Relaxed structures: Cmc21 Cs2S3(110) on C2/c ZrMo2O8(20-1)

2 cells of Cs2S3(110) on 2 of ZrMo2O8(20-1), with [001] along [010]; the film is strained by −1.7% and −2.1% in the plane and +1.3% along its normal. The learned potential PET-MAD placed the film on the substrate, for up to three pairs of terminations. DFT then relaxed up to 6 Å on each side of the interface, with the rest of the substrate held and the rest of the film rigid, and the same atoms of each slab alone.

The interface (24 Cs, 28 Mo, 112 O, 36 S and 14 Zr atoms), relaxed in r2SCAN+rVV10:
214
Lattice="4.0377 6.7347 0 -11.2331 6.7347 0 0 0 51.84" pbc="T T F"
O 0.929 1.634 6.621
O -2.669 8.368 6.621
O -3.656 4.65 7.17
O -7.254 11.385 7.17
O -6.684 5.08 7.431
O 0.951 5.08 7.431
O -4.671 7.061 7.908
O 2.964 7.061 7.908
Mo -4.915 5.354 8.085
Mo 2.72 5.354 8.085
Mo 0.837 1.684 8.297
Mo -2.761 8.419 8.297
Zr -8.378 5.107 8.519
Zr -0.742 5.107 8.519
O -0.651 3.045 8.631
O -4.249 9.779 8.631
O -9.165 9.531 8.719
O -1.53 9.531 8.719
O -9.678 6.686 8.866
O -2.042 6.686 8.866
O -4.365 5.142 9.806
O -7.055 5.867 9.825
O 0.58 5.867 9.825
O -7.963 11.877 9.806
O -2.932 1.836 10.237
O -6.53 8.571 10.237
O -0.061 1.362 10.298
O -1.761 4.481 10.296
O -3.658 8.096 10.298
O -5.359 11.216 10.296
Mo -1.479 2.631 10.545
Mo -5.077 9.365 10.545
Zr -3.094 6.199 11.028
Zr -6.691 12.933 11.028
Mo -6.891 6.066 11.62
Mo 0.744 6.066 11.62
O -8.758 6.742 11.707
O -1.123 6.742 11.707
O -5.143 6.571 11.913
O 2.492 6.571 11.913
O -7.035 4.526 12.248
O 0.6 4.526 12.248
O -1.344 2.558 12.314
O -4.942 9.292 12.314
O -3.269 4.685 12.486
O -6.867 11.42 12.486
O -10.679 7.452 13.037
O -3.044 7.452 13.037
O -8.778 9.536 12.994
O -1.143 9.536 12.994
O -7.048 7.287 13.188
O 0.587 7.287 13.188
Mo -8.917 7.91 13.422
Mo -1.282 7.91 13.422
Zr -1.486 1.076 13.836
Zr -5.084 7.811 13.836
Mo -3.19 4.477 14.25
Mo -6.788 11.211 14.25
O -4.621 5.831 14.484
O 3.015 5.831 14.484
O -2.764 2.706 14.635
O -6.362 9.441 14.635
O -1.821 5.365 14.678
O -5.419 12.1 14.678
O -8.696 7.939 15.186
O -1.06 7.939 15.186
O -0.185 1.964 15.25
O -3.783 8.699 15.25
O -7.06 4.537 15.758
O 0.575 4.537 15.758
O -6.117 7.196 15.802
O 1.519 7.196 15.802
O -4.261 4.071 15.952
O -7.858 10.806 15.952
Mo -5.691 5.426 16.187
Mo 1.944 5.426 16.187
Zr -7.395 8.827 16.6
Zr 0.241 8.827 16.6
Mo 0.036 1.992 17.014
Mo -3.562 8.727 17.014
O -1.833 2.616 17.248
O -5.43 9.35 17.248
O -0.103 0.366 17.442
O -3.7 7.101 17.442
O -9.435 9.185 17.399
O -1.8 9.185 17.399
O -5.612 5.217 17.951
O 2.024 5.217 17.951
O -7.565 7.261 18.015
O 0.07 7.261 18.015
O -1.841 5.377 18.523
O -5.439 12.112 18.523
O -3.742 3.292 18.566
O -7.34 10.027 18.566
O -0.111 3.127 18.717
O -3.709 9.862 18.717
Mo -1.98 3.751 18.951
Mo -5.577 10.486 18.951
Zr -5.782 3.651 19.365
Zr 1.853 3.651 19.365
Mo -7.486 7.052 19.779
Mo 0.15 7.052 19.779
O -8.916 8.406 20.013
O -1.281 8.406 20.013
O -7.06 5.282 20.163
O 0.576 5.282 20.163
O -6.117 7.941 20.207
O 1.519 7.941 20.207
O -1.741 3.773 20.709
O -5.384 10.54 20.717
O -4.52 4.455 20.852
O -3.725 7.082 20.895
O -8.082 11.215 20.865
O 0.834 3.054 21.327
O -2.837 9.743 21.305
O -0.168 0.388 21.381
O -8.58 6.615 21.458
O -0.968 6.631 21.471
Mo -2.466 7.94 21.579
Mo -9.991 8.004 21.666
Zr -0.452 4.687 22.119
Zr -4.091 11.363 22.157
Mo -4.375 4.351 22.612
Mo -7.91 11.339 22.621
O -4.465 2.694 22.941
O -2.601 4.937 22.874
O -6.16 5.055 22.881
O 1.512 5.187 22.874
O -6.162 11.895 23.003
O -7.883 9.739 23.145
O -2.692 7.699 23.375
O -9.711 7.892 23.41
O -4.524 9.777 23.391
O -0.661 3.181 23.573
O -0.476 6.001 24.063
O 1.601 7.934 24.219
O -8.09 5.84 24.36
O -4.405 5.191 24.53
O -5.783 7.559 24.457
O 3.195 5.639 24.563
Zr -2.473 5.985 24.738
Mo 1.324 6.321 24.68
Mo -6.261 5.941 24.83
Zr -10.126 6.4 24.789
Mo -3.913 9.13 24.98
O -2.624 10.285 25.172
Mo -0.478 3.099 25.355
O 0.265 1.389 25.486
O 0.937 4.042 25.659
O -1.868 4.316 25.788
O -3.176 7.56 25.817
O -5.055 9.66 26.148
O 0.972 6.508 26.347
Cs -0.306 9.261 26.292
Cs -7.913 9.273 26.404
O -6.142 5.902 26.532
S -9.781 6.193 27.308
S -1.068 1.867 27.533
S -4.407 11.776 28.425
Cs -4.876 8.004 28.725
Cs 0.715 4.976 28.899
S -2.521 2.173 28.966
S -1.614 7.411 29.627
S -7.301 10.484 29.748
S -7.828 6.306 29.916
Cs -5.313 4.075 30.345
Cs 0.175 0.591 30.427
S -1.963 3.424 30.477
S -2.825 6.799 31.195
S -8.55 9.995 31.313
S 2.161 5.04 32.248
S -3.448 8.522 32.186
Cs 0.085 7.859 32.626
Cs -5.531 11.226 32.626
Cs -0.915 3.884 33.458
Cs -6.532 7.251 33.458
S -4.366 4.44 33.783
S -9.982 7.807 33.783
S -0.5 0.789 34.881
S -6.117 4.156 34.881
Cs -3.096 7.223 35.541
Cs -8.712 10.591 35.541
S 0.225 6.316 35.929
S -5.392 9.683 35.929
S -0.404 2.077 36.511
S -6.021 5.444 36.511
Cs -3.653 2.975 36.889
Cs -9.27 6.343 36.889
S -0.898 5.612 37.535
S -6.515 8.979 37.535
S -1.495 7.269 38.649
S -7.112 10.637 38.649
Cs 2.006 6.707 38.988
Cs -3.611 10.075 38.988
Cs 1.005 2.733 39.82
Cs -4.612 6.1 39.82
S -2.446 3.288 40.145
S -8.062 6.656 40.145
S -4.213 2.969 41.218
S -9.829 6.336 41.218
Cs -1.288 6.159 41.979
Cs -6.905 9.526 41.979
S 2.047 5.335 42.185
S -3.569 8.703 42.185
S -4.166 4.275 42.844
S -9.783 7.643 42.844
Cs -1.709 2.004 43.338
Cs -7.326 5.372 43.338
S 1.017 4.558 43.821
S -4.6 7.925 43.821
S 0.583 6.113 45.122
S -5.033 9.481 45.122
Cs -1.672 8.73 45.175
Cs -7.288 12.097 45.175

The strained slab of Cmc21 Cs2S3(110) alone (24 Cs and 36 S atoms), relaxed in r2SCAN+rVV10:
60
Lattice="4.0377 6.7347 0 -11.2331 6.7347 0 0 0 32" pbc="T T F"
S -0.812 2.293 7.111
Cs -3.042 4.932 7.083
S -6.424 5.663 7.113
Cs -8.662 8.296 7.086
S -2.402 1.963 8.405
S -8.014 5.328 8.405
Cs 0.681 5.079 8.867
Cs -4.935 8.449 8.871
S -1.738 7.38 9.366
S -7.356 10.748 9.364
S -2.188 3.238 10.042
S -7.806 6.603 10.042
Cs 0.099 0.686 10.249
Cs -5.514 4.054 10.249
S -2.901 6.71 10.965
S -8.518 10.077 10.964
S 2.148 5.043 12.04
S -3.467 8.411 12.041
Cs 0.019 7.83 12.416
Cs -5.598 11.197 12.416
Cs -0.982 3.855 13.247
Cs -6.599 7.222 13.247
S -4.433 4.411 13.572
S -10.049 7.778 13.572
S -0.567 0.76 14.671
S -6.183 4.127 14.671
Cs -3.162 7.194 15.331
Cs -8.779 10.562 15.331
S 0.158 6.287 15.718
S -5.458 9.654 15.718
S -0.471 2.048 16.3
S -6.088 5.415 16.3
Cs -3.72 2.946 16.679
Cs -9.336 6.314 16.679
S -0.965 5.583 17.325
S -6.581 8.95 17.325
S -1.562 7.24 18.439
S -7.178 10.608 18.439
Cs 1.939 6.678 18.778
Cs -3.678 10.046 18.778
Cs 0.938 2.704 19.61
Cs -4.678 6.071 19.61
S -2.512 3.259 19.935
S -8.129 6.627 19.935
S -4.279 2.94 21.008
S -9.896 6.307 21.008
Cs -1.355 6.13 21.768
Cs -6.972 9.497 21.768
S 1.981 5.306 21.975
S -3.636 8.674 21.975
S -4.233 4.246 22.634
S -9.85 7.614 22.634
Cs -1.776 1.975 23.127
Cs -7.393 5.343 23.127
S 0.95 4.529 23.61
S -4.667 7.896 23.61
S 0.516 6.084 24.912
S -5.1 9.452 24.912
Cs -1.739 8.701 24.965
Cs -7.355 12.068 24.965
